Relaxed crystal structures

Sc3Mg2Pt3 (P63/mcm), relaxed in r2SCAN:
{"group": "P6_3/mcm", "cell": {"a": 7.992, "c": 5.47}, "sites": [["Sc", "6g", 0.2694, 0, 0.25], ["Mg", "4d", "1/3", "2/3", 0], ["Pt", "6g", 0.6173, 0, 0.25]]}

Sc4PtSb4 (P-43m), relaxed in r2SCAN:
{"group": "P-43m", "cell": {"a": 6.066}, "sites": [["Pt", "1a", 0, 0, 0], ["Sc", "4e", 0.2589, 0.2589, 0.2589], ["Sb", "4e", 0.7431, 0.7431, 0.7431]]}

Pt3Sc2Te3 (Imm2), relaxed in r2SCAN:
{"group": "Imm2", "cell": {"a": 4.484, "b": 13.37, "c": 6.352}, "sites": [["Sc", "4d", 0, 0.3312, 0], ["Te", "2a", 0, 0, 0.497], ["Te", "4d", 0, 0.3443, 0.5027], ["Pt", "4d", 0, 0.1757, 0.2645], ["Pt", "2b", 0, 0.5, 0.2215]]}

PtSc2Te2 (P-3m1), relaxed in r2SCAN:
{"group": "P-3m1", "cell": {"a": 4.108, "c": 9.699}, "sites": [["Pt", "1a", 0, 0, 0], ["Sc", "2d", "1/3", "2/3", 0.1544], ["Te", "2d", "2/3", "1/3", 0.3145]]}

PtScTe (P-3m1), relaxed in r2SCAN:
{"group": "P-3m1", "cell": {"a": 4.248, "c": 10.39}, "sites": [["Pt", "2d", "1/3", "2/3", 0.0641], ["Sc", "2d", "2/3", "1/3", 0.1958], ["Te", "2d", "1/3", "2/3", 0.3342]]}

ScPt5Bi2 (I4/mmm), relaxed in r2SCAN:
{"group": "I4/mmm", "cell": {"a": 3.959, "c": 21.683}, "sites": [["Sc", "2a", 0, 0, 0], ["Pt", "2b", 0, 0, 0.5], ["Pt", "8g", 0, 0.5, 0.0925], ["Bi", "4e", 0, 0, 0.319]]}

ScPt5Bi2 (I4/mmm), relaxed in PBEsol:
{"group": "I4/mmm", "cell": {"a": 3.926, "c": 21.167}, "sites": [["Sc", "2a", 0, 0, 0], ["Pt", "2b", 0, 0, 0.5], ["Pt", "8g", 0, 0.5, 0.0941], ["Bi", "4e", 0, 0, 0.3143]]}

ScPt6Bi2 (I4mm), relaxed in r2SCAN:
{"group": "I4mm", "cell": {"a": 4.013, "c": 21.625}, "sites": [["Sc", "2a", 0, 0, 0], ["Pt", "2a", 0, 0, 0.4994], ["Pt", "4b", 0, 0.5, 0.0915], ["Pt", "4b", 0, 0.5, 0.908], ["Pt", "2a", 0, 0, 0.1962], ["Bi", "2a", 0, 0, 0.6877], ["Bi", "2a", 0, 0, 0.3218]]}

Sc2Pt11Bi4 (Amm2), relaxed in r2SCAN:
{"group": "Amm2", "cell": {"a": 5.624, "b": 5.626, "c": 21.911}, "sites": [["Sc", "2a", 0, 0, -0.0008], ["Sc", "2b", 0.5, 0, 0.5], ["Pt", "2b", 0.5, 0, -0.0009], ["Pt", "2a", 0, 0, 0.499], ["Pt", "8f", 0.2502, 0.2505, 0.0907], ["Pt", "8f", 0.2505, 0.2487, 0.9081], ["Pt", "2a", 0, 0, 0.1997], ["Bi", "2b", 0.5, 0, 0.1811], ["Bi", "2a", 0, 0, 0.6814], ["Bi", "2b", 0.5, 0, 0.8208], ["Bi", "2a", 0, 0, 0.3222]]}

ScPt5Pb2 (I4/mmm), relaxed in r2SCAN:
{"group": "I4/mmm", "cell": {"a": 3.933, "c": 21.359}, "sites": [["Sc", "2a", 0, 0, 0], ["Pt", "2b", 0, 0, 0.5], ["Pt", "8g", 0, 0.5, 0.0944], ["Pb", "4e", 0, 0, 0.3105]]}

Sc5Pt26Bi10 (I4), relaxed in r2SCAN:
{"group": "I4", "cell": {"a": 8.866, "c": 21.706}, "sites": [["Sc", "2a", 0, 0, 0], ["Sc", "8c", 0.4002, 0.8001, 0], ["Pt", "2a", 0, 0, 0.4997], ["Pt", "8c", 0.2994, 0.1002, 0], ["Pt", "8c", 0.2012, 0.8997, 0.0924], ["Pt", "8c", 0.3995, 0.3005, 0.0923], ["Pt", "4b", 0, 0.5, 0.092], ["Pt", "8c", 0.1998, 0.9002, 0.9076], ["Pt", "8c", 0.3994, 0.2992, 0.9076], ["Pt", "4b", 0, 0.5, 0.9079], ["Pt", "2a", 0, 0, 0.196], ["Bi", "8c", 0.306, 0.1025, 0.1829], ["Bi", "2a", 0, 0, 0.6806], ["Bi", "8c", 0.3, 0.0992, 0.8194], ["Bi", "2a", 0, 0, 0.3201]]}

ScPt5Te2 (I4/mmm), relaxed in r2SCAN:
{"group": "I4/mmm", "cell": {"a": 4.011, "c": 20.448}, "sites": [["Sc", "2a", 0, 0, 0], ["Pt", "2b", 0, 0, 0.5], ["Pt", "8g", 0, 0.5, 0.0963], ["Te", "4e", 0, 0, 0.3186]]}

Sc5Pt26Te10 (I4), relaxed in r2SCAN:
{"group": "I4", "cell": {"a": 8.972, "c": 20.763}, "sites": [["Sc", "2a", 0, 0, 0], ["Sc", "8c", 0.3997, 0.8002, -0.0002], ["Pt", "2a", 0, 0, 0.4992], ["Pt", "8c", 0.3002, 0.1003, -0.0006], ["Pt", "8c", 0.2021, 0.8992, 0.0944], ["Pt", "8c", 0.4013, 0.2992, 0.0944], ["Pt", "4b", 0, 0.5, 0.0942], ["Pt", "8c", 0.1989, 0.9, 0.9047], ["Pt", "8c", 0.399, 0.2982, 0.9046], ["Pt", "4b", 0, 0.5, 0.9044], ["Pt", "2a", 0, 0, 0.2031], ["Te", "8c", 0.2992, 0.0996, 0.1803], ["Te", "2a", 0, 0, 0.6782], ["Te", "8c", 0.2996, 0.0985, 0.8205], ["Te", "2a", 0, 0, 0.324]]}

Sc5Pt26Te10 (I-4), relaxed in r2SCAN:
{"group": "I-4", "cell": {"a": 8.982, "c": 20.987}, "sites": [["Sc", "2a", 0, 0, 0], ["Sc", "8g", 0.4015, 0.8009, -0.0011], ["Pt", "2b", 0, 0, 0.5], ["Pt", "8g", 0.3, 0.1033, -0.0006], ["Pt", "8g", 0.2029, 0.903, 0.0913], ["Pt", "8g", 0.4001, 0.301, 0.0938], ["Pt", "4f", 0, 0.5, 0.0952], ["Pt", "8g", 0.2, 0.9021, 0.9054], ["Pt", "8g", 0.3982, 0.2995, 0.9052], ["Pt", "4f", 0, 0.5, 0.907], ["Pt", "2c", 0, 0.5, 0.25], ["Te", "8g", 0.3007, 0.1019, 0.1764], ["Te", "8g", 0.289, 0.1048, 0.8219], ["Te", "4e", 0, 0, 0.323]]}

Sc5Pt26Te10 (P2/m), relaxed in r2SCAN:
{"group": "P2/m", "cell": {"a": 8.938, "b": 11.435, "c": 8.954, "beta": 89.89}, "sites": [["Sc", "1a", 0, 0, 0], ["Sc", "2m", 0.3993, 0, 0.8002], ["Sc", "2m", 0.2006, 0, 0.3998], ["Pt", "1g", 0.5, 0, 0.5], ["Pt", "2m", 0.3, 0, 0.1047], ["Pt", "2m", 0.8998, 0, 0.299], ["Pt", "4o", 0.2001, 0.1698, 0.8997], ["Pt", "4o", 0.0976, 0.1754, 0.2012], ["Pt", "4o", 0.4007, 0.1732, 0.2998], ["Pt", "4o", 0.7019, 0.1742, 0.4001], ["Pt", "2k", 0, 0.1685, 0.5], ["Pt", "2j", 0.5, 0.1722, 0], ["Pt", "1f", 0, 0.5, 0.5], ["Te", "4o", 0.2983, 0.3233, 0.0984], ["Te", "4o", 0.9035, 0.3329, 0.3098], ["Te", "2l", 0.5, 0.3239, 0.5]]}

ScPt5Te2 (I4/mmm), relaxed in r2SCAN:
{"group": "I4/mmm", "cell": {"a": 3.95, "c": 20.099}, "sites": [["Sc", "2a", 0, 0, 0], ["Pt", "2b", 0, 0, 0.5], ["Pt", "8g", 0, 0.5, 0.1021], ["Te", "4e", 0, 0, 0.1942]]}
